Computed properties of FrKGaAgCl6 (F-43m)

This crystal was modelled from Fr2ScAgCl6 (Fm-3m; itself a constructed crystal) by replacing 50% of the Fr by K in an ordered pattern, then replacing Sc by Ga.

How was it computed?
HSE06: hybrid DFT (VASP), gave the structure
r2SCAN: meta-GGA DFT (VASP), relaxed for itself
PET-MAD-S 1.6: machine-learned potential, relaxed for itself

Computing times, on virtual CPUs of a shared Intel Xeon server
Method | k-points | One run
HSE06 (VASP) | 2×2×2 | 4.2 min on 2 CPUs
r2SCAN (VASP) | 4×4×4 | 3.4 min on 1 CPU
SCAN (VASP) | 4×4×4 | 3 min on 2 CPUs
TM (VASP) | 4×4×4 | 1.7 min on 2 CPUs
RS-DDH (VASP) | 3×3×3 | 2.2 min on 12 CPUs
PET-MAD-S 1.6 | n/a | under 1 s on 1 CPU
One run is the wall time to compute the 10-atom cell from scratch, at fixed geometry with those k-points, plus any analysis of its bands, orbitals and charges, which differs between methods. One run of RS-DDH (VASP) leaves out the run for its permittivity. Semilocal runs correct the energies, forces and stresses of HSE06 (VASP) for a coarse k-mesh, and a single run's time leaves them out.

Optical values are for the mean permittivity over polarisations, from direct transitions, broadened by 0.1 eV or more, and lack excitons, local fields and phonons. They have a k-mesh of their own (6×6×6), which can leave them a few per cent off. For HSE06 they come from its own bands, often on a coarser mesh. The onset of absorption is not the band gap. In tests on known crystals, it was typically 23% too low in PBEsol and 8% too low in r2SCAN, but 9% too high with the hybrid HSE06. In tests on transparent crystals, the index at 589 nm was typically 11% too high in PBEsol and 6% too high in r2SCAN, and 3 or 4% off with the hybrid HSE06. The HSE06 k-mesh is coarse, which can put its gap about 0.05 eV off.

Where are the atoms?
{"space_group": "F-43m (No. 216)", "abc_angstrom": [10.299, 10.299, 10.299], "angles": [90, 90, 90], "sites": [["Cl", "24f", 0, 0, 0.2681], ["Ga", "4b", 0, 0, 0.5], ["Ag", "4a", 0, 0, 0], ["K", "4d", 0.25, 0.25, 0.75], ["Fr", "4c", 0.25, 0.25, 0.25]]}

What is known of its stability?
At 0 K, PBEsol in the program VASP finds a vibration that is very soft or unstable.

What does the calculation predict?
Property | HSE06 | r2SCAN | PET-MAD-S 1.6
Band gap (eV) | 2.49 | 1.45 | n/a
Formation energy (eV/atom) | −1.421 | −1.557 | −1.606
Volume per atom (Å³) | 27.31 | 26.66 | 26.61
Onset of strong absorption (10 per μm), in eV | 4.67 | 3.54 | n/a
Reflectance at 589 nm (%) | 8.7 | 11.4 | n/a

In HSE06 the gap is direct; the valence edge is mainly Cl p and Ag d; the conduction edge is mainly Ga s and Ag s. The hybrid RS-DDH in the program VASP disagrees on the band gap, giving 3.25 eV. PBEsol in the program VASP disagrees on the band gap, giving 0.71 eV.